Relaxed structures: Fm-3m RbF(100) on Pnma Sb2Se3(100)

9 cells of RbF(100) on 3 of Sb2Se3(100), with [02-1] along [010]; the film is strained by +3.9% and −4.5% in the plane and +0.2% along its normal. The learned potential PET-MAD placed the film on the substrate, for up to three pairs of terminations. DFT then relaxed up to 6 Å on each side of the interface, with the rest of the substrate held and the rest of the film rigid, and the same atoms of each slab alone.

The interface (63 F, 63 Rb, 48 Sb and 72 Se atoms), relaxed in r2SCAN+rVV10:
246
Lattice="-11.9745 0 0 -3.9915 -11.6356 0 0 0 56" pbc="T T F"
Se -14.972 -9.415 6.55
Se -10.981 -9.415 6.55
Se -6.989 -9.415 6.55
Sb -12.98 -11.11 7.422
Sb -8.989 -11.11 7.422
Sb -4.997 -11.11 7.422
Se -12.978 -6.355 7.367
Se -8.986 -6.355 7.367
Se -4.995 -6.355 7.367
Se -10.977 -1.552 8.546
Se -6.986 -1.552 8.546
Se -2.994 -1.552 8.546
Sb -10.982 -7.593 8.612
Sb -6.991 -7.593 8.612
Sb -2.999 -7.593 8.612
Sb -12.978 -3.757 9.529
Sb -8.986 -3.757 9.529
Sb -4.995 -3.757 9.529
Se -12.974 -10.143 9.8
Se -8.983 -10.143 9.8
Se -4.991 -10.143 9.8
Se -10.981 -5.22 10.631
Se -6.989 -5.22 10.631
Se -2.998 -5.22 10.631
Sb -10.982 -0.424 10.875
Sb -6.99 -0.424 10.875
Sb -2.999 -0.424 10.875
Se -8.981 -2.251 11.7
Se -4.989 -2.251 11.7
Se -0.998 -2.251 11.7
Se -10.977 -8.068 12.654
Se -6.985 -8.068 12.654
Se -2.994 -8.068 12.654
Sb -12.972 -6.258 13.433
Sb -8.981 -6.258 13.433
Sb -4.989 -6.258 13.433
Se -12.972 -11.002 13.645
Se -8.981 -11.002 13.645
Se -4.989 -11.002 13.645
Se -10.977 -4.331 14.535
Se -6.985 -4.331 14.535
Se -2.994 -4.331 14.535
Sb -14.968 -9.64 14.815
Sb -10.977 -9.64 14.815
Sb -6.985 -9.64 14.815
Sb -8.981 -1.996 15.535
Sb -4.989 -1.996 15.535
Sb -0.998 -1.996 15.535
Se -12.972 -7.304 15.815
Se -8.981 -7.304 15.815
Se -4.989 -7.304 15.815
Se -10.977 -0.633 16.705
Se -6.985 -0.633 16.705
Se -2.994 -0.633 16.705
Sb -10.977 -5.378 16.917
Sb -6.985 -5.378 16.917
Sb -2.994 -5.378 16.917
Se -12.972 -3.567 17.696
Se -8.981 -3.567 17.696
Se -4.989 -3.567 17.696
Se -14.968 -9.385 18.651
Se -10.977 -9.385 18.651
Se -6.985 -9.385 18.651
Sb -12.972 -11.196 19.43
Sb -8.981 -11.196 19.43
Sb -4.989 -11.196 19.43
Se -12.972 -6.451 19.642
Se -8.981 -6.451 19.642
Se -4.989 -6.451 19.642
Se -10.977 -1.487 20.531
Se -6.985 -1.487 20.531
Se -2.994 -1.487 20.531
Sb -10.977 -7.814 20.812
Sb -6.985 -7.814 20.812
Sb -2.994 -7.814 20.812
Sb -12.972 -3.822 21.531
Sb -8.981 -3.822 21.531
Sb -4.989 -3.822 21.531
Se -12.972 -10.149 21.812
Se -8.981 -10.149 21.812
Se -4.989 -10.149 21.812
Se -10.977 -5.184 22.701
Se -6.985 -5.184 22.701
Se -2.994 -5.184 22.701
Sb -10.977 -0.44 22.913
Sb -6.985 -0.44 22.913
Sb -2.994 -0.44 22.913
Se -8.981 -2.251 23.693
Se -4.989 -2.251 23.693
Se -0.998 -2.251 23.693
Se -10.968 -8.063 24.628
Se -6.971 -8.057 24.636
Se -2.994 -8.056 24.631
Sb -12.959 -6.238 25.436
Sb -4.988 -6.218 25.436
Sb -8.967 -6.219 25.462
Se -12.967 -10.994 25.672
Se -8.968 -11.005 25.686
Se -4.98 -11.013 25.672
Se -10.966 -4.328 26.541
Se -6.982 -4.343 26.542
Se -2.977 -4.316 26.515
Sb -14.957 -9.588 26.782
Sb -10.967 -9.559 26.795
Sb -6.974 -9.584 26.788
Sb -8.973 -1.796 27.634
Sb -4.987 -1.792 27.641
Sb -0.975 -1.822 27.661
Se -12.968 -7.326 27.788
Se -8.979 -7.344 27.796
Se -4.977 -7.299 27.803
Sb -10.953 -5.261 28.941
Sb -6.949 -5.32 28.932
Sb -2.989 -5.331 28.869
Se -10.958 -0.562 28.91
Se -6.978 -0.556 28.895
Se -2.988 -0.559 28.886
Se -12.969 -3.563 29.733
Se -4.991 -3.579 29.706
Se -8.984 -3.549 29.689
Rb -13.702 -10.068 32.546
Rb -5.284 -8.771 32.537
Rb -8.831 -7.487 32.549
F -6.404 -6.135 32.468
F -9.954 -4.922 32.534
Rb -10.146 -11.357 32.56
F -7.714 -10.043 32.649
F -11.271 -8.751 32.635
F -2.859 -7.452 32.609
Rb -12.394 -6.197 32.646
Rb -11.038 -2.262 32.573
Rb -2.606 -1.022 32.579
F -4.175 -11.322 32.66
Rb -7.46 -3.526 32.724
F -8.605 -0.983 32.712
Rb -3.945 -4.875 32.755
F -1.512 -3.632 32.79
F -5.037 -2.275 32.786
F -10.154 -11.334 35.392
Rb -4.165 -11.338 35.396
Rb -7.714 -10.054 35.391
F -13.702 -10.04 35.374
Rb -11.256 -8.769 35.395
F -5.283 -8.738 35.356
Rb -2.835 -7.484 35.403
F -8.827 -7.449 35.355
F -12.376 -6.181 35.402
Rb -6.399 -6.185 35.38
Rb -9.952 -4.874 35.371
F -7.497 -3.605 35.441
F -11.031 -2.295 35.388
Rb -8.603 -0.983 35.427
F -2.607 -0.989 35.405
F -3.965 -4.897 35.455
Rb -1.506 -3.57 35.463
Rb -5.047 -2.267 35.466
Rb -10.153 -11.344 38.204
F -4.165 -11.344 38.204
Rb -13.7 -10.051 38.204
F -7.713 -10.051 38.204
F -11.261 -8.758 38.204
Rb -5.274 -8.758 38.204
Rb -8.822 -7.466 38.204
F -2.835 -7.466 38.204
Rb -12.37 -6.173 38.204
F -6.383 -6.173 38.204
F -9.931 -4.88 38.204
Rb -3.944 -4.88 38.204
Rb -7.492 -3.587 38.204
F -1.504 -3.587 38.204
Rb -11.04 -2.294 38.204
F -5.052 -2.294 38.204
F -8.6 -1.001 38.204
Rb -2.613 -1.001 38.204
F -10.153 -11.344 41.005
Rb -4.165 -11.344 41.005
F -13.7 -10.051 41.005
Rb -7.713 -10.051 41.005
Rb -11.261 -8.758 41.005
F -5.274 -8.758 41.005
F -8.822 -7.466 41.005
Rb -2.835 -7.466 41.005
F -12.37 -6.173 41.005
Rb -6.383 -6.173 41.005
Rb -9.931 -4.88 41.005
F -3.944 -4.88 41.005
F -7.492 -3.587 41.005
Rb -1.504 -3.587 41.005
F -11.04 -2.294 41.005
Rb -5.052 -2.294 41.005
Rb -8.6 -1.001 41.005
F -2.613 -1.001 41.005
Rb -10.153 -11.344 43.805
F -4.165 -11.344 43.805
Rb -13.7 -10.051 43.805
F -7.713 -10.051 43.805
F -11.261 -8.758 43.805
Rb -5.274 -8.758 43.805
Rb -8.822 -7.466 43.805
F -2.835 -7.466 43.805
Rb -12.37 -6.173 43.805
F -6.383 -6.173 43.805
F -9.931 -4.88 43.805
Rb -3.944 -4.88 43.805
Rb -7.492 -3.587 43.805
F -1.504 -3.587 43.805
Rb -11.04 -2.294 43.805
F -5.052 -2.294 43.805
F -8.6 -1.001 43.805
Rb -2.613 -1.001 43.805
F -10.149 -11.34 46.634
Rb -4.158 -11.338 46.602
F -13.697 -10.047 46.634
Rb -7.706 -10.045 46.602
Rb -11.254 -8.752 46.602
F -5.271 -8.755 46.634
F -8.819 -7.462 46.634
Rb -2.827 -7.459 46.602
F -12.367 -6.169 46.634
Rb -6.375 -6.166 46.602
Rb -9.923 -4.873 46.602
F -3.94 -4.876 46.634
F -7.488 -3.583 46.634
Rb -1.497 -3.58 46.602
F -11.036 -2.29 46.634
Rb -5.045 -2.288 46.602
Rb -8.593 -0.995 46.602
F -2.61 -0.998 46.634
Rb -10.155 -11.344 49.411
F -4.168 -11.347 49.355
Rb -13.703 -10.051 49.411
F -7.716 -10.054 49.355
F -11.264 -8.761 49.355
Rb -5.276 -8.758 49.411
Rb -8.824 -7.466 49.411
F -2.837 -7.468 49.355
Rb -12.372 -6.173 49.411
F -6.385 -6.175 49.355
F -9.933 -4.882 49.355
Rb -3.946 -4.88 49.411
Rb -7.494 -3.587 49.411
F -1.506 -3.589 49.355
Rb -11.042 -2.294 49.411
F -5.054 -2.297 49.355
F -8.602 -1.004 49.355
Rb -2.615 -1.001 49.411

The strained slab of Fm-3m RbF(100) alone (63 F and 63 Rb atoms), relaxed in r2SCAN+rVV10:
126
Lattice="-11.9745 0 0 -3.9915 -11.6356 0 0 0 30.24" pbc="T T F"
Rb -10.149 -11.349 6.712
Rb -13.697 -10.056 6.712
Rb -5.27 -8.763 6.712
Rb -8.818 -7.47 6.712
Rb -12.366 -6.177 6.712
Rb -3.94 -4.885 6.712
Rb -7.488 -3.592 6.712
Rb -11.036 -2.299 6.712
Rb -2.609 -1.006 6.712
F -4.162 -11.35 6.77
F -7.709 -10.057 6.77
F -11.258 -8.764 6.77
F -2.831 -7.471 6.77
F -6.379 -6.178 6.77
F -9.927 -4.886 6.77
F -1.5 -3.593 6.77
F -5.048 -2.3 6.77
F -8.597 -1.007 6.77
F -10.148 -11.349 9.496
Rb -4.16 -11.349 9.526
F -13.696 -10.056 9.496
Rb -7.708 -10.056 9.526
Rb -11.256 -8.763 9.526
F -5.27 -8.763 9.496
F -8.818 -7.47 9.496
Rb -2.83 -7.47 9.526
F -12.366 -6.178 9.496
Rb -6.378 -6.178 9.526
Rb -9.926 -4.885 9.526
F -3.939 -4.885 9.496
F -7.487 -3.592 9.496
Rb -1.5 -3.592 9.526
F -11.035 -2.299 9.496
Rb -5.047 -2.299 9.526
Rb -8.595 -1.006 9.526
F -2.609 -1.006 9.496
Rb -10.147 -11.35 12.32
F -4.16 -11.35 12.32
Rb -13.695 -10.057 12.32
F -7.707 -10.057 12.32
F -11.256 -8.764 12.32
Rb -5.268 -8.764 12.32
Rb -8.816 -7.471 12.32
F -2.829 -7.471 12.32
Rb -12.364 -6.178 12.32
F -6.377 -6.178 12.32
F -9.925 -4.885 12.32
Rb -3.938 -4.885 12.32
Rb -7.486 -3.592 12.32
F -1.498 -3.592 12.32
Rb -11.034 -2.3 12.32
F -5.047 -2.3 12.32
F -8.595 -1.007 12.32
Rb -2.607 -1.007 12.32
F -10.147 -11.35 15.121
Rb -4.16 -11.35 15.121
F -13.695 -10.057 15.121
Rb -7.707 -10.057 15.121
Rb -11.256 -8.764 15.121
F -5.268 -8.764 15.121
F -8.816 -7.471 15.121
Rb -2.829 -7.471 15.121
F -12.364 -6.178 15.121
Rb -6.377 -6.178 15.121
Rb -9.925 -4.885 15.121
F -3.938 -4.885 15.121
F -7.486 -3.592 15.121
Rb -1.498 -3.592 15.121
F -11.034 -2.3 15.121
Rb -5.047 -2.3 15.121
Rb -8.595 -1.007 15.121
F -2.607 -1.007 15.121
Rb -10.147 -11.35 17.922
F -4.16 -11.35 17.922
Rb -13.695 -10.057 17.922
F -7.707 -10.057 17.922
F -11.256 -8.764 17.922
Rb -5.268 -8.764 17.922
Rb -8.816 -7.471 17.922
F -2.829 -7.471 17.922
Rb -12.364 -6.178 17.922
F -6.377 -6.178 17.922
F -9.925 -4.885 17.922
Rb -3.938 -4.885 17.922
Rb -7.486 -3.592 17.922
F -1.498 -3.592 17.922
Rb -11.034 -2.3 17.922
F -5.047 -2.3 17.922
F -8.595 -1.007 17.922
Rb -2.607 -1.007 17.922
Rb -4.152 -11.343 20.718
Rb -7.7 -10.05 20.718
Rb -11.248 -8.757 20.718
Rb -2.822 -7.464 20.718
Rb -6.37 -6.172 20.718
Rb -9.918 -4.879 20.718
Rb -1.491 -3.586 20.718
Rb -5.039 -2.293 20.718
Rb -8.587 -1 20.718
F -10.144 -11.346 20.751
F -13.692 -10.053 20.751
F -5.265 -8.76 20.751
F -8.813 -7.467 20.751
F -12.361 -6.174 20.751
F -3.935 -4.881 20.751
F -7.483 -3.589 20.751
F -11.031 -2.296 20.751
F -2.604 -1.003 20.751
F -4.162 -11.352 23.471
Rb -10.149 -11.35 23.528
Rb -13.697 -10.057 23.528
F -7.71 -10.059 23.471
F -11.258 -8.766 23.471
Rb -5.271 -8.764 23.528
Rb -8.819 -7.471 23.528
F -2.831 -7.473 23.471
Rb -12.367 -6.178 23.528
F -6.379 -6.181 23.471
F -9.927 -4.888 23.471
Rb -3.94 -4.885 23.528
Rb -7.488 -3.592 23.528
F -1.501 -3.595 23.471
Rb -11.036 -2.3 23.528
F -5.049 -2.302 23.471
F -8.597 -1.009 23.471
Rb -2.61 -1.007 23.528
